Relaxed structures: R-3c LaAlO3(10-14) on I-42d CuInS2(110)

2 cells of LaAlO3(10-14) on 2 of CuInS2(110), with [20-2-1] along [1-10]; the film is strained by +3.8% and +2.9% in the plane and −1.3% along its normal. The learned potential PET-MAD placed the film on the substrate, for up to three pairs of terminations. DFT then relaxed up to 6 Å on each side of the interface, with the rest of the substrate held and the rest of the film rigid, and the same atoms of each slab alone.

The interface (28 Al, 24 Cu, 24 In, 28 La, 84 O and 48 S atoms), relaxed in r2SCAN+rVV10:
236
Lattice="4.4591 6.3681 0 -9.0945 6.3681 0 0 0 53.76" pbc="T T F"
S 1.046 3.769 6.575
S -1.272 10.137 6.575
S -1.075 0.843 6.699
S -3.393 7.211 6.699
In -5.427 5.997 7.307
In 1.35 5.997 7.307
Cu -0.854 2.984 7.375
Cu -3.172 9.352 7.375
Cu -4.719 3.312 8.557
Cu 2.058 3.312 8.557
S -2.435 3.916 8.644
S -4.753 10.284 8.644
In -9.027 6.399 8.724
In -2.251 6.399 8.724
S -6.765 7.344 8.864
S 0.012 7.344 8.864
S -5.639 4.064 10.55
S 1.138 4.064 10.55
In -1.183 3.179 10.659
Cu -5.688 6.367 10.659
Cu 1.089 6.367 10.659
In -3.501 9.547 10.659
S -3.504 7.072 10.784
S 3.273 7.072 10.784
S -6.908 7.072 12.495
S -0.131 7.072 12.495
Cu 0 0 12.608
In -4.547 3.184 12.608
In 2.229 3.184 12.608
Cu -2.318 6.368 12.608
S -2.231 4.072 12.721
S -4.549 10.441 12.721
S -1.072 0.888 14.439
S -3.39 7.256 14.439
Cu -1.159 3.184 14.552
In -5.706 6.368 14.552
In 1.071 6.368 14.552
Cu -3.477 9.552 14.552
S 1.028 3.888 14.665
S -1.29 10.256 14.665
S -2.36 3.888 16.383
S -4.678 10.256 16.383
In 0 0 16.495
Cu -4.547 3.184 16.495
Cu 2.23 3.184 16.495
In -2.318 6.368 16.495
S -6.778 7.256 16.608
S -0.001 7.257 16.608
S -5.619 4.072 18.326
S 1.157 4.073 18.326
In -1.159 3.184 18.439
Cu -5.706 6.368 18.439
Cu 1.071 6.368 18.439
In -3.477 9.552 18.439
S -3.519 7.072 18.552
S 3.257 7.072 18.552
S -6.908 7.072 20.27
S -0.131 7.072 20.27
Cu 0 0 20.382
In -4.547 3.184 20.382
In 2.23 3.184 20.382
Cu -2.318 6.368 20.382
S -2.231 4.072 20.495
S -4.549 10.441 20.495
S -1.072 0.888 22.213
S -3.39 7.256 22.213
Cu -1.159 3.184 22.326
In -5.706 6.368 22.326
In 1.071 6.368 22.326
Cu -3.477 9.552 22.326
S 1.028 3.888 22.439
S -1.29 10.256 22.439
S -4.687 10.234 24.141
S -2.359 3.87 24.158
Cu -4.533 3.186 24.253
In -2.3 6.348 24.261
Cu -6.858 9.546 24.251
In -4.614 12.71 24.251
S -6.775 7.276 24.389
S 0.001 7.283 24.382
S -5.684 4.146 25.989
S 1.141 4.183 25.996
In -1.077 3.147 26.171
In -3.451 9.487 26.165
Cu -5.781 6.415 26.288
Cu 1.044 6.459 26.267
S -3.519 7.025 26.345
S 3.293 7.057 26.335
Cu -8.601 6.279 27.648
Cu -1.911 6.206 27.7
S -4.59 10.474 28.138
In -4.829 3.4 28.171
In 1.989 3.449 28.188
S -2.276 4 28.163
S -6.688 7.276 28.219
S 0.016 7.263 28.164
O 0.218 2.725 29.237
O -4.698 5.304 29.229
O 2.035 5.356 29.386
O -2.226 9.033 29.356
La 2.252 7.832 30.183
La -4.379 8.004 30.216
La -6.798 4.938 30.346
La -0.138 4.824 30.388
O -2.3 6.404 30.424
O -0.128 0.141 30.472
Al 1.086 1.714 30.479
O -4.35 3.085 30.519
Al -3.492 4.86 30.5
Al -1.198 8.023 30.496
O -6.509 9.382 30.505
Al 3.314 4.813 30.554
O 0.144 7.059 31.466
O -4.328 10.386 31.473
O -2.239 4.023 31.628
O -6.92 7.071 31.665
O 0.112 2.56 31.775
O -4.525 5.669 31.752
O -2.182 8.62 31.935
O 2.335 5.39 31.973
O -2.145 1.553 32.937
La 0.011 0.079 33.047
La -4.491 3.234 33.032
Al -1.121 3.216 33.01
Al -5.671 6.403 33.017
Al 1.099 6.388 33.021
O -4.693 8.098 32.96
Al -3.431 9.593 33.013
O -6.664 4.718 33.064
O -0.162 4.918 33.089
La -2.299 6.402 33.068
La -6.818 9.531 33.06
O -0.091 7.401 34.194
O -4.649 10.56 34.197
O 0.086 2.463 34.316
O -4.422 5.699 34.31
O -2.325 3.872 34.367
O -6.836 7.093 34.378
O 2.043 5.647 34.511
O -2.525 8.771 34.493
O -0.132 0.146 35.667
La -2.248 1.626 35.665
Al 1.135 1.628 35.664
O -4.68 3.33 35.667
La -6.796 4.811 35.665
Al -3.412 4.812 35.664
La -0.03 4.816 35.666
Al 3.364 4.813 35.664
O -2.146 6.295 35.659
La -4.577 8 35.666
Al -1.183 7.997 35.664
O -6.693 9.479 35.659
O -0.003 2.588 36.891
O -4.551 5.772 36.891
O 0.102 7.247 36.888
O -4.445 10.431 36.888
O -2.426 3.962 37.072
O 2.23 5.44 37.075
O -6.973 7.146 37.072
O -2.318 8.624 37.075
La 0.01 0.034 38.3
O -2.106 1.512 38.293
La -4.537 3.217 38.3
Al -1.143 3.215 38.299
La 2.251 3.212 38.299
O -6.653 4.697 38.293
O -0.181 4.916 38.301
Al -5.69 6.399 38.299
La -2.297 6.396 38.299
Al 1.087 6.398 38.299
O -4.728 8.1 38.301
Al -3.46 9.582 38.299
O 0.142 2.464 39.522
O -4.405 5.648 39.522
O -0.052 7.358 39.525
O -4.599 10.542 39.525
O -2.278 3.841 39.709
O 2.073 5.548 39.706
O -6.825 7.026 39.709
O -2.474 8.732 39.706
O -0.141 0.134 40.936
La -2.257 1.614 40.934
Al 1.127 1.615 40.933
O -4.688 3.318 40.936
La -6.804 4.798 40.934
Al -3.42 4.8 40.933
La -0.038 4.804 40.934
Al 3.356 4.801 40.933
O -2.154 6.282 40.927
La -4.585 7.987 40.934
Al -1.191 7.985 40.933
O -6.701 9.467 40.927
O -0.086 2.609 42.082
O -4.633 5.793 42.082
O 2.142 5.493 42.228
O -2.405 8.677 42.228
O 0.021 7.288 42.259
O -4.526 10.472 42.259
O -2.474 3.978 42.397
O -7.021 7.162 42.397
La -2.253 6.384 43.521
La -6.8 9.568 43.521
O -2.131 1.524 43.598
Al -1.147 3.205 43.572
O -6.678 4.708 43.598
O -0.21 4.913 43.565
Al -5.694 6.389 43.572
Al 1.092 6.376 43.575
O -4.758 8.097 43.565
La -0.056 9.523 43.594
Al -3.455 9.56 43.575
La -4.603 12.707 43.594
O 0.21 2.428 44.62
O -4.337 5.612 44.62
O 2.187 5.411 44.716
O -2.36 8.595 44.716
O 0.049 7.229 45.052
O -4.499 10.413 45.052
O -2.228 3.838 45.17
O -6.775 7.022 45.17
O -0.096 0.074 46.115
Al 1.036 1.732 46.081
O -4.643 3.258 46.115
Al -3.511 4.916 46.081
Al 3.186 4.863 46.112
Al -1.361 8.047 46.112
La 0.056 4.741 46.235
O -2.13 6.277 46.221
La -4.491 7.925 46.235
O -6.677 9.461 46.221
La -2.095 1.498 46.306
La -6.642 4.682 46.306
O -0.18 2.582 47.161
O 1.973 5.71 47.221
O -4.727 5.766 47.161
O -2.574 8.894 47.221

The strained slab of R-3c LaAlO3(10-14) alone (28 Al, 28 La and 84 O atoms), relaxed in r2SCAN+rVV10:
140
Lattice="4.4591 6.3681 0 -9.0945 6.3681 0 0 0 32" pbc="T T F"
O -0.197 2.631 7.077
O 1.991 5.731 7.139
O -4.745 5.815 7.077
O -2.556 8.915 7.139
La -2.107 1.546 7.979
La -6.655 4.73 7.979
La 0.037 4.78 8.056
O -2.13 6.294 8.072
La -4.511 7.964 8.056
O -6.677 9.478 8.072
O -0.073 0.128 8.17
Al 1.004 1.789 8.181
O -4.621 3.312 8.17
Al 3.204 4.885 8.21
Al -3.543 4.973 8.181
Al -1.343 8.069 8.21
O 0.119 7.229 9.132
O -4.429 10.413 9.132
O -2.286 3.911 9.219
O -6.833 7.095 9.219
O 0.157 2.531 9.58
O -4.39 5.715 9.58
O 2.274 5.407 9.674
O -2.273 8.591 9.674
O -2.124 1.546 10.685
La -4.485 3.23 10.698
Al -1.128 3.228 10.72
O -6.671 4.731 10.685
O -0.206 4.959 10.723
La -9.032 6.414 10.698
Al -5.675 6.412 10.72
Al 1.084 6.422 10.722
O -4.753 8.143 10.723
Al -3.463 9.606 10.722
La -2.282 6.383 10.778
La -6.829 9.567 10.778
O -0.091 7.41 11.896
O -4.638 10.594 11.896
O -2.359 3.918 12.025
O -6.907 7.102 12.025
O 0.06 2.551 12.067
O -4.487 5.735 12.067
O 2.012 5.624 12.208
O -2.535 8.808 12.208
O -0.141 0.16 13.37
La -2.257 1.64 13.367
Al 1.127 1.641 13.367
O -4.688 3.344 13.37
La -6.804 4.824 13.367
Al -3.421 4.825 13.367
La -0.038 4.829 13.368
Al 3.356 4.826 13.367
O -2.154 6.308 13.361
La -4.585 8.013 13.368
Al -1.192 8.01 13.367
O -6.702 9.492 13.361
O -0.012 2.602 14.593
O -4.559 5.786 14.593
O 0.093 7.26 14.59
O -4.454 10.444 14.59
O -2.435 3.976 14.774
O 2.221 5.453 14.777
O -6.982 7.16 14.774
O -2.326 8.637 14.777
La 0.002 0.047 16.002
O -2.115 1.526 15.996
La -4.546 3.231 16.002
Al -1.152 3.228 16.001
La 2.242 3.226 16.002
O -6.662 4.71 15.996
O -0.189 4.93 16.004
Al -5.699 6.412 16.001
La -2.305 6.41 16.002
Al 1.078 6.411 16.001
O -4.737 8.114 16.004
Al -3.469 9.595 16.001
O 0.133 2.478 17.225
O -4.414 5.662 17.225
O -0.06 7.372 17.228
O -4.608 10.556 17.228
O -2.286 3.855 17.411
O 2.064 5.561 17.409
O -6.834 7.039 17.411
O -2.483 8.746 17.409
O -0.15 0.148 18.638
La -2.266 1.628 18.636
Al 1.118 1.629 18.636
O -4.697 3.332 18.638
La -6.813 4.812 18.636
Al -3.429 4.813 18.636
La -0.047 4.817 18.637
Al 3.347 4.814 18.636
O -2.163 6.296 18.63
La -4.594 8.001 18.637
Al -1.2 7.998 18.636
O -6.71 9.48 18.63
O -0.095 2.622 19.785
O -4.642 5.806 19.785
O 2.134 5.506 19.93
O -2.414 8.69 19.93
O 0.013 7.301 19.961
O -4.535 10.485 19.961
O -2.483 3.991 20.099
O -7.03 7.175 20.099
La -2.261 6.397 21.223
La -6.809 9.581 21.223
O -2.14 1.537 21.301
La -4.523 3.168 21.297
Al -1.155 3.218 21.275
O -6.687 4.721 21.301
O -0.219 4.927 21.267
La -9.071 6.352 21.297
Al -5.703 6.402 21.275
Al 1.084 6.39 21.278
O -4.766 8.111 21.267
Al -3.464 9.574 21.278
O 0.202 2.442 22.323
O -4.346 5.626 22.323
O 2.179 5.424 22.418
O -2.369 8.608 22.418
O 0.04 7.243 22.754
O -4.507 10.427 22.754
O -2.237 3.851 22.873
O -6.784 7.035 22.873
O -0.104 0.087 23.817
Al 1.028 1.746 23.784
O -4.651 3.271 23.817
Al -3.52 4.93 23.784
Al 3.177 4.876 23.815
Al -1.37 8.06 23.815
La 0.048 4.754 23.937
O -2.139 6.29 23.923
La -4.5 7.938 23.937
O -6.686 9.474 23.923
La -2.104 1.511 24.008
La -6.651 4.695 24.008
O -0.189 2.596 24.864
O 1.964 5.723 24.923
O -4.736 5.78 24.864
O -2.583 8.907 24.923

The interface (28 Al, 24 Cu, 24 In, 28 La, 84 O and 48 S atoms), relaxed in r2SCAN+rVV10:
236
Lattice="4.4591 6.3681 0 -9.0945 6.3681 0 0 0 56" pbc="T T F"
S 1.046 3.769 7.389
S -1.272 10.137 7.389
S -1.075 0.843 7.513
S -3.393 7.211 7.513
In -5.427 5.997 8.121
In 1.35 5.997 8.121
Cu -0.854 2.984 8.189
Cu -3.172 9.352 8.189
Cu -4.719 3.312 9.371
Cu 2.058 3.312 9.371
S -2.435 3.916 9.458
In -9.027 6.399 9.538
In -2.251 6.399 9.538
S -4.753 10.284 9.458
S -6.765 7.344 9.678
S 0.012 7.344 9.678
S -5.639 4.064 11.363
S 1.138 4.064 11.363
In -1.183 3.179 11.473
Cu -5.688 6.367 11.473
Cu 1.089 6.367 11.473
In -3.501 9.547 11.473
S -3.504 7.072 11.598
S 3.273 7.072 11.598
S -6.908 7.072 13.309
S -0.131 7.072 13.309
Cu 0 0 13.422
In -4.547 3.184 13.422
In 2.229 3.184 13.422
Cu -2.318 6.368 13.422
S -2.231 4.072 13.535
S -4.549 10.441 13.535
S -1.072 0.888 15.253
S -3.39 7.256 15.253
Cu -1.159 3.184 15.366
In -5.706 6.368 15.366
In 1.071 6.368 15.366
Cu -3.477 9.552 15.366
S 1.028 3.888 15.478
S -1.29 10.256 15.478
S -2.36 3.888 17.196
S -4.678 10.256 17.196
In 0 0 17.309
Cu -4.547 3.184 17.309
Cu 2.23 3.184 17.309
In -2.318 6.368 17.309
S -6.778 7.256 17.422
S -0.001 7.257 17.422
S -5.619 4.072 19.14
S 1.157 4.073 19.14
In -1.159 3.184 19.253
Cu -5.706 6.368 19.253
Cu 1.071 6.368 19.253
In -3.477 9.552 19.253
S -3.519 7.072 19.366
S 3.257 7.072 19.366
S -6.908 7.072 21.083
S -0.131 7.072 21.083
Cu 0 0 21.196
In -4.547 3.184 21.196
In 2.23 3.184 21.196
Cu -2.318 6.368 21.196
S -2.231 4.072 21.309
S -4.549 10.441 21.309
S -1.072 0.888 23.027
S -3.39 7.256 23.027
Cu -1.159 3.184 23.14
In -5.706 6.368 23.14
In 1.071 6.368 23.14
Cu -3.477 9.552 23.14
S 1.028 3.888 23.253
S -1.29 10.256 23.253
S -2.453 3.933 24.889
Cu -6.775 9.464 25
S -4.626 10.239 24.977
In -2.334 6.407 25.109
In -4.638 12.714 25.08
Cu -4.657 3.281 25.222
S -6.764 7.194 25.227
S -0.033 7.332 25.165
S 1.185 4.164 26.686
In -1.086 3.267 26.814
Cu 1.007 6.443 27.009
S 3.209 7.159 27.111
In -3.468 9.525 27.071
S -5.586 4.028 27.207
Cu -5.742 6.358 27.153
S -3.56 7.068 27.158
Cu -8.752 6.303 28.456
In 2.015 3.337 28.821
S -2.13 4.191 28.845
In 0.409 9.024 28.791
S -0.2 6.704 28.937
S -6.833 7.286 28.923
S -4.718 10.507 28.967
Cu -2.478 6.557 29.153
O 1.072 4.009 30.612
O -3.581 7.286 30.68
O -3.403 2.404 30.898
O -7.721 5.454 31.113
La -1.256 3.354 31.704
La -5.749 6.519 31.659
La 1.068 6.452 31.698
La -3.483 9.638 31.707
Al -2.499 6.583 31.93
O 1.106 1.649 31.984
Al 2.051 3.351 31.981
O -3.438 4.839 31.964
O 3.191 5.037 31.953
Al -8.979 6.378 32.019
O -1.384 8.238 31.968
Al -4.509 3.236 32.067
O -1.046 5.664 32.746
O -1.361 1.15 32.797
O -5.609 8.849 32.794
O -5.843 4.304 32.92
O 1.069 3.995 33.327
O -3.438 7.151 33.375
O 0.764 8.944 33.492
O -8.304 5.817 33.578
O -1.349 3.419 34.436
O 1.1 6.423 34.441
O -3.457 9.616 34.45
Al -2.37 1.742 34.462
La 1.046 1.728 34.507
Al -6.918 4.935 34.476
La -3.521 4.927 34.502
Al -0.116 4.909 34.453
La 3.233 4.937 34.51
O -5.894 6.6 34.474
Al -4.66 8.086 34.457
La -1.325 8.132 34.511
O -1.038 0.926 35.62
O -5.586 4.104 35.643
O -1.326 5.88 35.609
O -5.875 9.065 35.62
O 0.826 4.119 35.929
O -3.717 7.308 35.941
O 1.067 8.696 35.985
O -3.472 11.875 36.011
Al -0.086 0.134 37.118
Al -4.633 3.318 37.118
La -1.251 3.322 37.119
Al 2.143 3.32 37.118
O -3.367 4.801 37.112
O 3.105 5.021 37.121
La -5.798 6.506 37.119
Al -2.404 6.503 37.118
La 0.989 6.501 37.118
O -7.914 7.985 37.112
O -1.442 8.205 37.121
La -3.558 9.685 37.118
O -1.225 1.095 38.344
O -5.772 4.279 38.344
O -1.119 5.753 38.341
O -5.666 8.937 38.341
O 1.008 3.946 38.528
O -3.539 7.13 38.528
O 0.812 8.837 38.526
O -3.736 12.021 38.526
O 1.132 6.387 39.747
O -3.415 9.571 39.747
Al -2.364 1.721 39.752
La 1.029 1.719 39.753
O -1.402 3.423 39.755
Al -6.912 4.905 39.752
La -3.518 4.903 39.753
Al -0.134 4.904 39.752
La 3.248 4.908 39.754
O -5.949 6.607 39.755
Al -4.682 8.088 39.752
La -1.299 8.092 39.754
O -1.079 0.971 40.976
O -5.627 4.155 40.976
O -1.273 5.865 40.979
O -5.82 9.049 40.979
O 0.851 4.055 41.16
O -3.696 7.239 41.16
O 0.96 8.716 41.162
O -3.587 11.9 41.162
Al -0.095 0.122 42.387
Al -4.642 3.306 42.387
La -1.259 3.31 42.388
Al 2.135 3.307 42.387
O -3.375 4.789 42.381
O 3.097 5.009 42.389
La -5.807 6.494 42.388
Al -2.413 6.491 42.387
La 0.981 6.489 42.387
O -7.923 7.973 42.381
O -1.45 8.193 42.389
La -3.566 9.673 42.387
O -1.322 1.105 43.529
O -5.869 4.289 43.529
O -1.072 5.668 43.529
O -5.62 8.852 43.529
O 1.063 3.929 43.864
O -3.484 7.113 43.864
O 0.772 8.88 43.864
O -3.775 12.064 43.864
Al -2.367 1.707 45.023
La 1.034 1.702 45.015
O -1.369 3.375 45.046
Al -6.914 4.891 45.023
La -3.513 4.886 45.015
Al -0.144 4.895 45.023
La 3.232 4.907 45.014
O 1.082 6.404 45.044
O -5.916 6.559 45.046
Al -4.691 8.079 45.023
La -1.315 8.091 45.014
O -3.465 9.588 45.044
O -1.05 0.87 46.05
O -5.597 4.054 46.05
O -1.379 5.848 46.051
O -5.926 9.032 46.051
O 0.836 4.1 46.638
O -3.711 7.284 46.638
O 1.013 8.723 46.642
O -3.535 11.907 46.642
Al -0.277 0.251 47.558
O 1.103 1.627 47.623
Al -4.825 3.435 47.558
O -3.444 4.811 47.623
O 3.143 4.942 47.626
Al -2.222 6.36 47.559
O -1.404 8.126 47.626
Al -6.769 9.544 47.559
La -1.302 3.312 47.718
La 1.002 6.445 47.72
La -5.849 6.496 47.718
La -3.546 9.629 47.72
O -1.474 1.128 48.618
O -6.021 4.312 48.618
O -0.99 5.532 48.62
O -5.537 8.716 48.62

The strained slab of R-3c LaAlO3(10-14) alone (28 Al, 28 La and 84 O atoms), relaxed in r2SCAN+rVV10:
140
Lattice="4.4591 6.3681 0 -9.0945 6.3681 0 0 0 32" pbc="T T F"
O -3.25 2.336 7.13
O 0.726 4.297 7.131
O -7.798 5.52 7.13
O -3.821 7.481 7.131
La -1.26 3.371 8.022
La 1.018 6.522 8.022
La -5.807 6.555 8.022
La -3.53 9.706 8.022
O 1.114 1.706 8.119
O -3.434 4.89 8.119
O 3.191 4.993 8.121
O -1.356 8.178 8.121
Al -4.446 3.204 8.187
Al 1.951 3.469 8.188
Al -8.993 6.388 8.187
Al -2.596 6.653 8.188
O -1.292 1.091 9.101
O -5.839 4.275 9.101
O -1.111 5.708 9.103
O -5.659 8.892 9.104
O -3.681 2.593 9.696
O 1.116 3.977 9.698
O -8.228 5.777 9.696
O -3.431 7.161 9.698
Al -2.366 1.749 10.723
La 1.045 1.739 10.735
O -1.351 3.415 10.696
Al -6.913 4.933 10.723
La -3.503 4.923 10.735
Al -0.127 4.928 10.723
La 3.244 4.944 10.734
O 1.093 6.449 10.692
O -5.898 6.599 10.696
Al -4.674 8.112 10.723
La -1.303 8.129 10.734
O -3.454 9.633 10.692
O -1.044 0.939 11.877
O -5.591 4.123 11.877
O -1.339 5.896 11.877
O -5.886 9.08 11.877
O 0.798 4.153 12.217
O -3.75 7.338 12.217
O 1.047 8.717 12.215
O -3.5 11.902 12.215
Al -0.091 0.147 13.365
Al -4.638 3.331 13.365
La -1.256 3.335 13.367
Al 2.138 3.333 13.365
O -3.372 4.814 13.36
O 3.1 5.034 13.368
La -5.803 6.519 13.367
Al -2.409 6.517 13.365
La 0.984 6.514 13.366
O -7.919 7.998 13.36
O -1.447 8.218 13.368
La -3.563 9.698 13.366
O -1.23 1.108 14.592
O -5.777 4.292 14.592
O -1.124 5.766 14.589
O -5.671 8.95 14.589
O 1.003 3.959 14.776
O -3.544 7.144 14.776
O 0.807 8.85 14.773
O -3.741 12.034 14.773
Al -2.37 1.734 16
La 1.024 1.732 16
O -1.407 3.436 16.003
Al -6.917 4.918 16
La -3.523 4.916 16
Al -0.14 4.917 16
La 3.243 4.921 16.001
O 1.127 6.4 15.994
O -5.954 6.62 16.003
Al -4.687 8.101 16
La -1.304 8.105 16.001
O -3.42 9.584 15.994
O -1.084 0.984 17.223
O -5.632 4.168 17.223
O -1.278 5.878 17.226
O -5.825 9.062 17.226
O 0.846 4.068 17.407
O -3.701 7.252 17.407
O 0.955 8.729 17.41
O -3.592 11.914 17.41
Al -0.1 0.135 18.634
Al -4.647 3.319 18.634
La -1.264 3.323 18.635
Al 2.129 3.321 18.634
O -3.381 4.802 18.629
O 3.092 5.022 18.637
La -5.812 6.507 18.635
Al -2.418 6.505 18.634
La 0.976 6.502 18.635
O -7.928 7.986 18.629
O -1.455 8.206 18.637
La -3.571 9.686 18.635
O -1.327 1.118 19.776
O -5.874 4.302 19.776
O -1.077 5.681 19.777
O -5.625 8.865 19.777
O 1.058 3.942 20.111
O -3.489 7.127 20.111
O 0.767 8.893 20.111
O -3.78 12.077 20.111
Al -2.372 1.72 21.27
La 1.029 1.715 21.262
O -1.374 3.389 21.294
Al -6.919 4.904 21.27
La -3.518 4.899 21.262
Al -0.149 4.908 21.27
La 3.227 4.92 21.261
O 1.077 6.417 21.291
O -5.921 6.573 21.294
Al -4.697 8.092 21.27
La -1.321 8.104 21.261
O -3.47 9.601 21.291
O -1.055 0.883 22.297
O -5.602 4.067 22.297
O -1.384 5.861 22.298
O -5.931 9.045 22.298
O 0.831 4.113 22.885
O -3.716 7.297 22.885
O 1.008 8.736 22.89
O -3.54 11.92 22.89
Al -0.283 0.264 23.806
Al -4.83 3.448 23.806
Al -2.227 6.373 23.806
Al -6.774 9.557 23.806
O 1.098 1.64 23.87
O -3.449 4.824 23.87
O 3.138 4.955 23.873
O -1.41 8.139 23.873
La -1.307 3.325 23.966
La -5.854 6.509 23.966
La 0.996 6.458 23.967
La -3.551 9.642 23.967
O -1.479 1.141 24.865
O -6.026 4.325 24.865
O -0.995 5.545 24.868
O -5.543 8.729 24.868

The interface (28 Al, 24 Cu, 24 In, 28 La, 84 O and 48 S atoms), relaxed in r2SCAN+rVV10:
236
Lattice="4.4591 6.3681 0 -9.0945 6.3681 0 0 0 56" pbc="T T F"
S 1.046 3.769 7.363
S -1.272 10.137 7.363
S -1.075 0.843 7.487
S -3.393 7.211 7.487
In -5.427 5.997 8.096
In 1.35 5.997 8.096
Cu -0.854 2.984 8.164
Cu -3.172 9.352 8.164
Cu -4.719 3.312 9.345
Cu 2.058 3.312 9.345
S -2.435 3.916 9.432
S -4.753 10.284 9.432
In -9.027 6.399 9.512
In -2.251 6.399 9.512
S -6.765 7.344 9.652
S 0.012 7.344 9.652
S -5.639 4.064 11.338
S 1.138 4.064 11.338
In -1.183 3.179 11.447
Cu -5.688 6.367 11.447
Cu 1.089 6.367 11.447
In -3.501 9.547 11.447
S -3.504 7.072 11.572
S 3.273 7.072 11.572
S -6.908 7.072 13.284
S -0.131 7.072 13.284
Cu 0 0 13.397
In -4.547 3.184 13.397
In 2.229 3.184 13.397
Cu -2.318 6.368 13.397
S -2.231 4.072 13.51
S -4.549 10.441 13.51
S -1.072 0.888 15.227
S -3.39 7.256 15.227
Cu -1.159 3.184 15.34
In -5.706 6.368 15.34
In 1.071 6.368 15.34
Cu -3.477 9.552 15.34
S 1.028 3.888 15.453
S -1.29 10.256 15.453
S -2.36 3.888 17.171
S -4.678 10.256 17.171
In 0 0 17.284
Cu -4.547 3.184 17.284
Cu 2.23 3.184 17.284
In -2.318 6.368 17.284
S -6.778 7.256 17.397
S -0.001 7.257 17.397
S -5.619 4.072 19.114
S 1.157 4.073 19.114
In -1.159 3.184 19.227
Cu -5.706 6.368 19.227
Cu 1.071 6.368 19.227
In -3.477 9.552 19.227
S -3.519 7.072 19.34
S 3.257 7.072 19.34
S -6.908 7.072 21.058
S -0.131 7.072 21.058
Cu 0 0 21.171
In -4.547 3.184 21.171
In 2.23 3.184 21.171
Cu -2.318 6.368 21.171
S -2.231 4.072 21.284
S -4.549 10.441 21.284
S -1.072 0.888 23.002
S -3.39 7.256 23.002
Cu -1.159 3.184 23.114
In -5.706 6.368 23.114
In 1.071 6.368 23.114
Cu -3.477 9.552 23.114
S 1.028 3.888 23.227
S -1.29 10.256 23.227
S -4.771 10.308 24.861
S -2.305 3.876 24.954
Cu 0.006 9.469 24.974
In -0.016 0.046 25.087
In -2.32 6.351 25.057
S -6.809 7.337 25.14
Cu 2.121 3.286 25.197
S 0.014 7.2 25.201
S -5.591 4.178 26.652
In -3.4 9.645 26.785
Cu -5.773 6.457 26.991
In -1.155 3.168 27.056
Cu 1.037 6.374 27.129
S 3.221 7.079 27.138
S -3.569 7.17 27.086
S 1.187 4.042 27.177
Cu -1.973 6.321 28.431
In -4.769 3.361 28.792
In -6.371 9.043 28.752
S -4.445 10.575 28.811
S -2.405 4.158 28.949
S -6.97 6.718 28.928
S -0.056 7.309 28.894
Cu -0.152 0.215 29.14
O -1.282 0.955 30.638
O -5.715 4.037 30.57
O -5.743 8.819 30.855
O -0.933 5.483 31.077
La 1.019 6.581 31.644
La -1.18 3.322 31.702
La -5.708 6.514 31.702
La -3.599 9.799 31.693
Al -0.201 0.277 31.9
O 0.889 1.961 31.939
O 3.356 4.874 31.943
O -3.614 5.122 31.919
Al 2.256 3.285 32.033
Al -4.751 3.401 31.952
Al -2.199 6.424 31.976
O -1.17 8.039 31.956
O -3.322 2.591 32.842
O -7.851 5.776 32.782
O -3.641 7.598 32.815
O 0.97 4.372 32.961
O -1.327 10.413 33.243
O -1.187 0.835 33.302
O -6.014 8.935 33.41
O -1.535 5.833 33.512
O -1.112 3.278 34.444
Al -6.88 4.945 34.445
O -5.64 6.447 34.433
O -3.719 9.874 34.44
Al -2.331 1.756 34.451
La 0.995 1.801 34.5
La -3.534 4.968 34.5
Al -0.169 4.999 34.467
La 3.23 4.977 34.486
O 0.839 6.681 34.48
La -1.289 8.136 34.487
Al -4.714 8.175 34.45
O -3.457 2.708 35.723
O 1.114 4.236 35.735
O -8 5.895 35.711
O -3.426 7.424 35.704
O 3.135 7.269 35.821
O -1.418 10.445 35.806
O -1.277 5.591 35.899
O -5.837 8.784 35.866
Al -0.092 0.191 37.11
O 0.866 1.889 37.113
Al -4.639 3.375 37.11
La -1.248 3.371 37.11
Al 2.136 3.375 37.11
O -3.681 5.073 37.113
La -5.795 6.555 37.11
Al -2.411 6.559 37.11
La 0.973 6.564 37.111
O -1.141 8.046 37.104
La -3.574 9.748 37.111
O -5.688 11.23 37.104
O -1.266 5.608 38.333
O 3.075 7.301 38.336
O -5.814 8.792 38.333
O -1.472 10.485 38.336
O -3.504 2.739 38.517
O 1.159 4.227 38.52
O -8.051 5.923 38.517
O -3.388 7.411 38.52
Al -2.363 1.789 39.744
La 1.021 1.794 39.745
O -1.092 3.276 39.739
Al -6.91 4.973 39.744
La -3.526 4.978 39.745
Al -0.132 4.973 39.744
La 3.259 4.969 39.745
O -5.64 6.46 39.739
O 0.827 6.671 39.747
Al -4.679 8.157 39.744
La -1.288 8.153 39.745
O -3.721 9.855 39.747
O -1.424 5.715 40.971
O 3.241 7.207 40.968
O -5.971 8.899 40.971
O -1.306 10.391 40.968
O -3.34 2.641 41.154
O 1.003 4.338 41.152
O -7.887 5.825 41.154
O -3.544 7.522 41.152
Al -0.084 0.203 42.379
O 0.875 1.901 42.381
Al -4.631 3.387 42.379
La -1.24 3.383 42.379
Al 2.145 3.387 42.379
O -3.672 5.085 42.381
La -5.787 6.567 42.379
Al -2.403 6.572 42.379
La 0.981 6.576 42.38
O -1.132 8.058 42.373
La -3.566 9.76 42.38
O -5.679 11.242 42.373
O -3.368 2.658 43.629
O 1.034 4.329 43.63
O -7.915 5.843 43.629
O -3.513 7.513 43.63
O -1.373 5.697 43.752
O 3.2 7.233 43.754
O -5.92 8.881 43.752
O -1.347 10.417 43.754
Al -2.38 1.808 45.016
La 1.035 1.803 45.013
O -1.099 3.277 45.031
Al -6.928 4.992 45.016
La -3.512 4.987 45.013
Al -0.104 4.96 45.016
La 3.267 4.987 45.012
O -5.646 6.461 45.031
O 0.835 6.665 45.038
Al -4.651 8.144 45.016
La -1.281 8.171 45.012
O -3.712 9.849 45.038
O -3.548 2.758 46.102
O 1.186 4.183 46.101
O -8.096 5.942 46.102
O -3.361 7.367 46.101
O -1.253 5.612 46.592
O 3.087 7.321 46.585
O -5.8 8.796 46.592
O -1.46 10.506 46.585
O 0.897 1.852 47.648
Al -4.429 3.245 47.581
Al 1.949 3.523 47.581
O 3.364 4.873 47.645
O -3.65 5.036 47.648
Al -8.976 6.429 47.581
Al -2.598 6.707 47.581
O -1.184 8.057 47.645
La -1.229 3.329 47.712
La -5.776 6.513 47.712
La 0.931 6.562 47.711
La -3.616 9.745 47.711
O -3.188 2.424 48.643
O 0.751 4.41 48.64
O -7.736 5.608 48.643
O -3.796 7.594 48.64
